Relaxed surfaces of Er3Pd8Sb4 (Fm-3m)

Miller indices refer to the conventional cell with roughly a = 13.3 Å. A slab's termination, or an adsorbate's site, needn't be the most stable one. Unless it was free, the lattice is the bulk crystal's, which may come from another functional.

A (110) slab (18 Er, 48 Pd and 24 Sb atoms), relaxed in r2SCAN with the first 30 atoms held:
90
Lattice="9.28 0 0 0 13.1239 0 0 0 27.6531" pbc="T T F"
Pd 4.64 4.375 12.28
Pd 4.64 8.749 12.28
Er 2.099 0 12.832
Er 7.181 0 12.832
Pd 0 5.006 12.934
Pd 0 8.118 12.934
Sb 2.32 3.281 13.053
Sb 6.96 3.281 13.053
Sb 2.32 9.843 13.053
Sb 6.96 9.843 13.053
Pd 4.64 1.556 13.172
Pd 4.64 11.567 13.172
Er 2.541 6.562 13.274
Er 6.739 6.562 13.274
Pd 0 2.187 13.826
Pd 0 10.937 13.826
Sb 0 0 15.373
Sb 4.64 0 15.373
Pd 2.439 1.556 15.373
Pd 6.841 1.556 15.373
Er 4.64 3.593 15.373
Pd 1.547 4.375 15.373
Pd 7.733 4.375 15.373
Sb 0 6.562 15.373
Sb 4.64 6.562 15.373
Pd 1.547 8.749 15.373
Pd 7.733 8.749 15.373
Er 4.64 9.531 15.373
Pd 2.439 11.567 15.373
Pd 6.841 11.567 15.373
Sb 2.313 3.306 8.187
Sb 6.967 3.306 8.187
Sb 2.313 9.817 8.187
Sb 6.967 9.817 8.187
Pd 0 1.721 8.332
Pd 0 11.403 8.332
Er 2.476 6.562 8.363
Er 6.804 6.562 8.363
Pd 4.64 1.611 8.501
Pd 4.64 11.513 8.501
Er 2.351 0 8.598
Er 6.929 0 8.598
Pd 0 4.835 8.628
Pd 0 8.289 8.628
Pd 4.64 4.46 9.108
Pd 4.64 8.664 9.108
Sb 0 0 10.566
Pd 3.038 2.265 10.691
Pd 6.242 2.265 10.691
Pd 2.223 5.027 10.721
Pd 7.057 5.027 10.721
Sb 0 6.562 10.708
Sb 4.64 6.562 10.747
Pd 2.223 8.097 10.721
Pd 7.057 8.097 10.721
Pd 3.038 10.859 10.691
Pd 6.242 10.859 10.691
Sb 4.64 0 10.801
Er 0 2.994 10.813
Er 0 10.129 10.813
Pd 0 2.261 16.909
Pd 0 10.863 16.909
Er 2.578 6.562 17.466
Er 6.702 6.562 17.466
Pd 4.64 1.497 17.61
Pd 4.64 11.627 17.61
Sb 2.381 3.293 17.661
Sb 6.899 3.293 17.661
Sb 2.381 9.831 17.661
Sb 6.899 9.831 17.661
Pd 0 5.064 17.804
Pd 0 8.06 17.804
Er 1.961 0 18.017
Er 7.319 0 18.017
Pd 4.64 4.398 18.557
Pd 4.64 8.726 18.557
Er 0 2.951 19.808
Pd 2.213 5.053 19.793
Pd 7.067 5.053 19.793
Pd 2.213 8.07 19.793
Pd 7.067 8.07 19.793
Er 0 10.173 19.808
Pd 2.838 1.998 19.863
Pd 6.442 1.998 19.863
Pd 2.838 11.126 19.863
Pd 6.442 11.126 19.863
Sb 4.64 0 20.117
Sb 0 6.562 20.143
Sb 4.64 6.562 20.158
Sb 0 0 20.555

A (110) slab (18 Er, 48 Pd and 24 Sb atoms), relaxed in r2SCAN with the first 36 atoms held:
90
Lattice="9.28 0 0 0 13.1239 0 0 0 29.2" pbc="T T F"
Pd 4.64 4.375 12.28
Pd 4.64 8.749 12.28
Er 2.099 0 12.832
Er 7.181 0 12.832
Pd 0 5.006 12.934
Pd 0 8.118 12.934
Sb 2.32 3.281 13.053
Sb 6.96 3.281 13.053
Sb 2.32 9.843 13.053
Sb 6.96 9.843 13.053
Pd 4.64 1.556 13.172
Pd 4.64 11.567 13.172
Er 2.541 6.562 13.274
Er 6.739 6.562 13.274
Pd 0 2.187 13.826
Pd 0 10.937 13.826
Sb 0 0 15.373
Sb 4.64 0 15.373
Pd 2.439 1.556 15.373
Pd 6.841 1.556 15.373
Er 4.64 3.593 15.373
Pd 1.547 4.375 15.373
Pd 7.733 4.375 15.373
Sb 0 6.562 15.373
Sb 4.64 6.562 15.373
Pd 1.547 8.749 15.373
Pd 7.733 8.749 15.373
Er 4.64 9.531 15.373
Pd 2.439 11.567 15.373
Pd 6.841 11.567 15.373
Pd 0 2.187 16.92
Pd 0 10.937 16.92
Er 2.541 6.562 17.472
Er 6.739 6.562 17.472
Pd 4.64 1.556 17.574
Pd 4.64 11.567 17.574
Sb 2.33 9.858 8.149
Sb 6.95 9.858 8.149
Sb 2.28 3.366 8.258
Sb 7 3.366 8.258
Er 2.481 6.62 8.366
Er 6.799 6.62 8.366
Pd 0 11.331 8.396
Pd 4.64 1.588 8.495
Pd 4.64 11.599 8.483
Er 2.33 0.062 8.65
Er 6.95 0.062 8.65
Pd 0 4.965 8.633
Pd 0 8.293 8.632
Pd 4.64 4.448 9.101
Pd 4.64 8.702 9.13
Sb 0 0.019 10.553
Pd 3.028 2.245 10.698
Pd 6.252 2.245 10.698
Er 0 2.997 10.73
Pd 2.234 5.046 10.728
Pd 7.046 5.046 10.728
Sb 0 6.583 10.733
Sb 4.64 6.572 10.743
Pd 2.227 8.112 10.741
Pd 7.053 8.112 10.741
Pd 3.024 10.864 10.67
Pd 6.256 10.864 10.67
Er 0 10.138 10.841
Sb 4.64 13.105 10.805
Sb 2.36 9.827 17.645
Sb 6.92 9.827 17.645
Sb 2.368 3.245 17.753
Sb 6.912 3.245 17.753
Pd 0 5.042 17.782
Pd 0 8.102 17.836
Er 1.974 13.036 17.962
Er 7.306 13.036 17.962
Pd 4.64 8.578 18.41
Pd 4.64 4.418 18.499
Pd 2.254 5.157 19.794
Pd 7.026 5.157 19.794
Pd 2.169 8.176 19.843
Pd 7.111 8.176 19.843
Er 0 10.317 19.84
Pd 2.463 1.654 19.93
Pd 6.817 1.654 19.93
Er 0 3.204 19.917
Pd 3.041 10.923 19.892
Pd 6.239 10.923 19.892
Sb 0 6.594 20.133
Sb 4.64 13.076 20.081
Sb 4.64 6.493 20.24
Sb 0 0.202 20.531
Pd 4.64 8.925 21.099

A (100) slab (12 Er, 32 Pd and 16 Sb atoms), relaxed in r2SCAN with the first 22 atoms held:
60
Lattice="9.28 0 0 0 9.28 0 0 0 27.6225" pbc="T T F"
Pd 2.201 0 12.79
Pd 7.079 0 12.79
Pd 0 2.201 12.79
Pd 0 7.079 12.79
Pd 4.64 1.547 13.421
Pd 1.547 4.64 13.421
Pd 7.733 4.64 13.421
Pd 4.64 7.733 13.421
Er 4.64 4.64 14.202
Sb 2.32 2.32 14.514
Sb 6.96 2.32 14.514
Sb 2.32 6.96 14.514
Sb 6.96 6.96 14.514
Er 0 0 14.827
Pd 3.093 0 15.608
Pd 6.187 0 15.608
Pd 0 3.093 15.608
Pd 0 6.187 15.608
Pd 4.64 2.439 16.239
Pd 2.439 4.64 16.239
Pd 6.841 4.64 16.239
Pd 4.64 6.841 16.239
Er 0 0 7.804
Sb 2.277 2.277 7.945
Sb 7.003 2.277 7.945
Sb 2.277 7.003 7.945
Sb 7.003 7.003 7.945
Er 4.64 4.64 8.401
Pd 4.64 1.58 8.983
Pd 1.58 4.64 8.983
Pd 7.7 4.64 8.983
Pd 4.64 7.7 8.983
Pd 2.225 0 9.676
Pd 7.055 0 9.676
Pd 0 2.225 9.676
Pd 0 7.055 9.676
Sb 4.64 0 11.209
Er 2.535 2.535 11.207
Er 6.745 2.535 11.207
Sb 0 4.64 11.209
Er 2.535 6.745 11.207
Er 6.745 6.745 11.207
Sb 0 0 11.251
Sb 4.64 4.64 11.292
Er 2.028 2.028 17.729
Er 7.252 2.028 17.729
Er 2.028 7.252 17.729
Er 7.252 7.252 17.729
Sb 4.64 0 17.833
Sb 0 4.64 17.833
Sb 4.64 4.64 17.891
Pd 4.64 2.303 19.132
Pd 2.303 4.64 19.132
Pd 6.977 4.64 19.132
Pd 4.64 6.977 19.132
Sb 0 0 19.284
Pd 2.667 0 19.606
Pd 6.613 0 19.606
Pd 0 2.667 19.606
Pd 0 6.613 19.606

A (111) slab (12 Er, 32 Pd and 16 Sb atoms), relaxed in r2SCAN with the first 23 atoms held:
60
Lattice="9.28 0 0 -4.64 8.0367 0 0 0 29.2582" pbc="T T F"
Pd 2.201 1.271 12.244
Pd 7.079 1.271 12.244
Pd 4.64 5.495 12.244
Sb 0 0 13.142
Sb 4.64 0 13.142
Pd 4.64 2.679 13.143
Sb -2.32 4.018 13.142
Sb 2.32 4.018 13.142
Pd 0 5.358 13.142
Pd 0 2.542 14.041
Pd -2.439 6.766 14.041
Pd 2.439 6.766 14.041
Er 2.541 1.467 15.217
Er 6.739 1.467 15.217
Er 4.64 5.103 15.217
Pd -1.547 4.465 15.668
Pd 1.547 4.465 15.668
Pd 0 7.144 15.668
Pd 0 0 15.838
Sb 0 2.679 16.931
Sb 4.64 2.679 16.931
Sb -2.32 6.697 16.931
Sb 2.32 6.697 16.931
Er 4.64 0.193 7.715
Er 2.487 3.922 7.715
Er 6.793 3.922 7.715
Pd 0 2.729 8.323
Pd -2.277 6.672 8.323
Pd 2.277 6.672 8.323
Pd 4.64 2.679 8.421
Sb 0 5.358 8.777
Sb 2.129 1.229 9.307
Sb 7.151 1.229 9.307
Sb 4.64 5.579 9.307
Pd 0 0 10.548
Pd 4.64 0.912 10.592
Pd 3.11 3.562 10.592
Pd 6.17 3.562 10.592
Er 0 3.032 11.103
Er -2.015 6.521 11.103
Er 2.015 6.521 11.103
Pd 0 5.358 18.025
Pd 1.576 0.91 18.27
Pd 7.704 0.91 18.27
Pd 4.64 6.217 18.27
Er 4.64 0.251 18.599
Er 2.537 3.893 18.599
Er 6.743 3.893 18.599
Pd 0 2.807 19.791
Pd -2.209 6.633 19.791
Pd 2.209 6.633 19.791
Pd 0 0 20.549
Pd 4.64 2.679 20.598
Sb 0 5.358 20.722
Sb 2.306 1.331 20.859
Sb 6.974 1.331 20.859
Sb 4.64 5.374 20.859
Pd -2.282 4.04 21.24
Pd 2.282 4.04 21.24
Pd 0 7.993 21.24

A (311) slab (18 Er, 48 Pd and 24 Sb atoms), relaxed in r2SCAN with the first 32 atoms held:
90
Lattice="9.28 0 0 -4.64 15.3891 0 0 0 26.9136" pbc="T T F"
Pd 0 0.143 11.36
Er 0 12.724 11.597
Er 2.541 5.096 11.974
Er 6.739 5.096 11.974
Pd 4.64 0.466 12.209
Pd 4.64 10.725 12.209
Pd 2.201 2.134 12.298
Pd 7.079 2.134 12.298
Pd 0 9.865 12.501
Sb 0 6.995 12.869
Sb 4.64 6.995 12.869
Sb -2.32 14.69 12.869
Sb 2.32 14.69 12.869
Pd 0 4.125 13.237
Pd -2.201 11.856 13.439
Pd 2.201 11.856 13.439
Pd 4.64 3.265 13.528
Pd 4.64 13.524 13.529
Er -2.541 8.894 13.764
Er 2.541 8.894 13.764
Er 0 1.266 14.141
Pd 0 13.847 14.378
Pd 3.093 0.933 14.847
Pd 6.187 0.933 14.847
Sb 2.32 3.498 14.847
Sb 6.96 3.498 14.847
Pd -1.547 6.062 14.847
Pd 1.547 6.062 14.847
Sb 0 11.192 14.847
Sb 4.64 11.192 14.847
Pd 0 8.537 15.317
Er 4.64 5.729 15.554
Er 0 4.325 8.005
Sb 0 14.259 8.155
Er -2.109 12.089 8.384
Er 2.109 12.089 8.384
Pd 4.64 1.625 8.47
Pd 0 7.516 8.526
Pd -2.444 9.2 8.597
Pd 2.444 9.2 8.597
Sb 4.64 14.049 8.634
Pd 0 1.444 8.698
Sb 2.36 6.289 8.705
Sb 6.92 6.289 8.705
Pd 4.64 10.973 9.285
Pd 2.249 3.512 9.53
Pd 7.031 3.512 9.53
Pd 4.64 5.132 9.497
Pd 0 10.325 9.483
Er 2.52 0.383 9.82
Er 6.76 0.383 9.82
Er 4.64 8.17 10.101
Pd 0 5.446 10.52
Sb 4.64 2.791 10.829
Pd -3.159 13.061 10.828
Pd 3.159 13.061 10.828
Sb 0 2.794 10.909
Pd -1.597 7.833 10.898
Pd 1.597 7.833 10.898
Sb -2.289 10.459 10.971
Sb 2.289 10.459 10.971
Er -2.66 13.528 15.899
Er 2.66 13.528 15.899
Pd 0 3.775 16.12
Pd 4.64 8.899 16.188
Pd -2.147 10.614 16.239
Pd 2.147 10.614 16.239
Pd 4.64 2.993 16.382
Sb 0 15.263 16.814
Sb 2.334 7.644 16.873
Sb 6.946 7.644 16.873
Pd 2.438 4.873 17.416
Pd 6.842 4.873 17.416
Pd 0 6.591 17.42
Pd 0 12.493 17.429
Pd 4.64 11.544 17.508
Er 2.087 1.998 17.632
Er 7.193 1.998 17.632
Sb 4.64 15.157 17.693
Pd 4.64 6.803 18.107
Er 0 9.635 18.068
Pd -2.034 14.491 18.366
Pd 2.034 14.491 18.366
Pd 3.123 9.333 18.634
Pd 6.157 9.333 18.634
Sb 0 4.284 18.72
Sb 4.64 4.168 18.836
Sb -2.318 11.82 18.819
Sb 2.318 11.82 18.819
Pd 4.64 1.479 18.852

A (331) slab (24 Er, 64 Pd and 32 Sb atoms), relaxed in r2SCAN with the first 46 atoms held:
120
Lattice="9.28 0 0 4.64 20.2253 0 0 0 27.1691" pbc="T T F"
Pd 4.64 11.818 11.365
Sb 0 0 11.645
Sb 4.64 0 11.645
Sb 2.32 10.113 11.645
Sb 6.96 10.113 11.645
Pd 9.28 8.407 11.925
Pd 4.64 4.613 12.147
Pd 9.28 11.355 12.146
Pd 7.733 18.096 12.147
Pd 10.827 18.096 12.147
Er 4.64 17.336 12.326
Pd 9.28 5.377 12.639
Er 2.541 6.97 12.613
Er 6.739 6.97 12.613
Pd 6.841 15.353 12.793
Pd 11.719 15.353 12.793
Sb 2.32 3.726 13.15
Sb 6.96 3.726 13.15
Sb 4.64 13.838 13.15
Sb 9.28 13.838 13.15
Pd 6.841 12.323 13.507
Pd 11.719 12.323 13.507
Er 2.099 0.482 13.688
Er 7.181 0.482 13.688
Pd 4.64 2.074 13.662
Er 4.64 10.341 13.975
Pd 9.28 2.838 14.154
Pd 7.733 9.58 14.154
Pd 10.827 9.58 14.154
Pd 9.28 16.322 14.154
Pd 9.28 19.27 14.376
Sb 4.64 7.451 14.656
Sb 9.28 7.451 14.656
Sb 6.96 17.564 14.656
Sb 11.6 17.564 14.656
Pd 4.64 15.858 14.936
Pd 1.547 5.323 15.158
Pd 7.733 5.323 15.158
Pd 9.28 12.064 15.158
Pd 4.64 18.806 15.157
Er 4.64 4.562 15.337
Pd 4.64 12.828 15.65
Er 7.181 14.421 15.623
Er 11.379 14.421 15.623
Pd 2.439 2.579 15.804
Pd 6.841 2.579 15.804
Pd 9.28 7.345 7.804
Er 2.516 5.902 7.894
Er 6.763 5.903 7.893
Sb 9.28 12.819 8.082
Pd 4.64 8.04 8.27
Sb 2.307 2.693 8.377
Sb 6.972 2.694 8.377
Pd 6.733 14.369 8.386
Pd 11.828 14.367 8.386
Er 9.28 15.773 8.394
Pd 9.28 4.253 8.495
Sb 4.641 12.613 8.599
Pd 9.279 1.233 8.757
Pd 4.64 1.102 8.996
Pd 4.64 4.01 9.003
Pd 3.095 10.523 9.166
Pd 6.187 10.522 9.165
Er 9.28 10 9.295
Er 6.961 19.899 9.578
Er 11.598 19.899 9.578
Pd 9.28 18.234 9.675
Pd 4.64 18.304 9.658
Pd 2.17 7.949 9.765
Pd 7.109 7.948 9.765
Sb 6.788 16.576 9.987
Sb 11.772 16.574 9.987
Sb 4.639 6.375 10.215
Sb 9.28 6.376 10.196
Pd 2.218 4.892 10.488
Pd 7.061 4.893 10.487
Pd 4.641 14.688 10.504
Er 7.311 13.195 10.664
Er 11.249 13.195 10.664
Er 9.28 2.9 11.009
Pd 3.079 2.225 11.052
Pd 6.202 2.225 11.051
Pd 4.64 8.877 11.108
Pd 9.28 15.766 11.192
Sb 4.641 1.069 16.141
Sb 9.28 1.062 16.101
Sb 6.906 11.186 16.174
Sb 11.654 11.186 16.174
Pd 7.095 19.735 16.486
Pd 11.467 19.736 16.487
Er 2.526 7.875 16.631
Er 6.753 7.875 16.631
Pd 9.28 9.462 16.612
Er 9.281 17.566 17.024
Pd 9.28 3.472 17.221
Pd 4.64 10.235 17.188
Pd 6.143 17.065 17.169
Pd 12.418 17.064 17.168
Pd 9.28 6.494 17.376
Sb 4.641 14.918 17.707
Pd 4.64 3.132 17.853
Sb 2.295 4.737 17.858
Sb 6.985 4.737 17.859
Pd 6.822 13.198 17.982
Pd 11.741 13.197 17.982
Pd 4.64 6.004 18.107
Sb 9.281 14.696 18.156
Pd 4.641 19.63 18.172
Er 9.28 11.689 18.331
Er 2.152 1.589 18.442
Er 7.128 1.589 18.443
Pd 9.28 20.078 18.494
Pd 7.036 9.903 18.59
Pd 11.524 9.902 18.59
Sb 6.987 18.704 19.124
Sb 11.575 18.703 19.123
Pd 2.296 7.107 19.197
Pd 6.983 7.108 19.197
Sb 4.64 8.494 19.228
Sb 9.28 8.512 19.199

A (210) slab (24 Er, 64 Pd and 32 Sb atoms), relaxed in r2SCAN with the first 42 atoms held:
120
Lattice="13.1239 0 0 -6.562 14.673 0 0 0 27.0184" pbc="T T F"
Er 6.562 1.607 11.763
Sb 3.281 1.467 12.042
Sb 9.843 1.467 12.042
Pd 4.375 3.913 12.042
Pd 8.749 3.913 12.042
Er -2.969 8.804 12.042
Sb 0 8.804 12.042
Er 2.969 8.804 12.042
Sb 6.562 8.804 12.042
Pd -4.375 13.695 12.042
Pd 4.375 13.695 12.042
Er 0 1.328 12.321
Pd 5.006 6.716 12.738
Pd 8.118 6.716 12.738
Pd -1.556 13.977 12.888
Pd 1.556 13.977 12.888
Pd -2.187 5.869 13.02
Pd 2.187 5.869 13.02
Er 0 11.459 13.369
Sb 0 4.402 13.509
Sb 6.562 4.402 13.509
Sb -3.281 11.738 13.509
Sb 3.281 11.738 13.509
Er 6.562 12.018 13.649
Pd 2.187 2.934 13.998
Pd 10.937 2.934 13.998
Pd 5.006 9.5 14.13
Pd 8.118 9.5 14.13
Pd 5.006 2.088 14.28
Pd 8.118 2.088 14.28
Er 0 7.476 14.697
Sb 0 0 14.976
Er 2.969 0 14.976
Sb 6.562 0 14.976
Er 10.155 0 14.976
Pd 4.375 4.891 14.977
Pd 8.749 4.891 14.977
Sb -3.281 7.336 14.976
Sb 3.281 7.336 14.976
Pd -2.187 9.782 14.976
Pd 2.187 9.782 14.976
Er 6.562 7.197 15.256
Sb 0.003 7.164 7.636
Sb 3.142 14.616 7.735
Sb 6.522 3.36 8.03
Er 6.556 0.292 8.182
Pd 4.775 5.413 8.407
Pd 8.318 5.388 8.392
Pd -1.452 12.375 8.541
Pd 1.494 12.467 8.54
Pd -1.48 5.089 8.7
Pd 1.486 5.083 8.709
Sb -3.317 10.226 8.877
Sb 0.01 2.847 9.02
Pd 2.168 7.836 9.045
Sb 3.318 10.209 8.955
Er 6.59 10.434 9.04
Pd -2.155 7.852 9.057
Er 9.421 2.868 9.203
Pd 4.317 12.675 9.164
Er 3.694 2.89 9.286
Er -0.002 9.977 9.282
Pd -4.264 12.678 9.314
Pd 11.493 0.848 9.762
Pd 1.596 0.861 9.93
Pd 4.363 0.06 9.98
Pd 4.948 8.142 9.965
Pd 8.196 8.134 9.959
Pd 8.651 0.063 10.177
Sb 6.558 13.296 10.436
Er 6.558 5.499 10.478
Sb 3.285 5.903 10.542
Sb 9.828 5.886 10.515
Sb -0.06 13.109 10.671
Er -0.006 6.143 10.798
Pd -2.256 11.569 11.078
Pd 2.195 11.604 11.084
Pd -1.547 3.536 11.17
Pd 1.528 3.576 11.209
Pd 5.013 10.935 11.333
Pd 8.08 10.895 11.415
Pd 1.513 12.612 15.678
Pd 1.5 5.232 15.765
Pd -1.513 5.277 15.797
Pd -1.549 12.584 15.754
Pd -4.365 11.797 15.909
Pd 4.286 11.848 15.926
Er -0.001 2.65 16.272
Sb 6.493 10.353 16.348
Sb 3.336 2.904 16.503
Sb 9.784 2.921 16.532
Er 6.56 3.287 16.475
Sb -0.002 10.191 16.572
Pd 8.645 8.74 16.82
Pd 4.348 8.725 17.047
Pd 5.01 0.649 17.127
Pd 8.114 0.693 17.124
Pd 1.567 7.911 17.083
Pd -1.6 7.924 17.244
Pd 11.01 0.885 17.744
Er 3.638 5.907 17.733
Pd 2.305 10.731 17.727
Er 6.554 13.464 17.693
Pd 2.103 0.919 17.781
Er 9.473 5.902 17.821
Pd -2.238 10.772 17.877
Sb 0.011 5.915 18.043
Sb -3.299 13.221 18.016
Er 0.043 12.96 18.15
Sb 3.284 13.192 18.12
Pd -1.534 3.719 18.285
Pd 1.572 3.734 18.279
Pd 8.06 10.987 18.48
Pd 5.117 11.071 18.482
Pd 4.993 3.204 18.648
Pd 8.101 3.229 18.668
Sb 6.518 5.502 18.803
Er 6.556 8.531 18.851
Sb 6.553 1.093 19.344
Sb -3.409 8.801 19.253
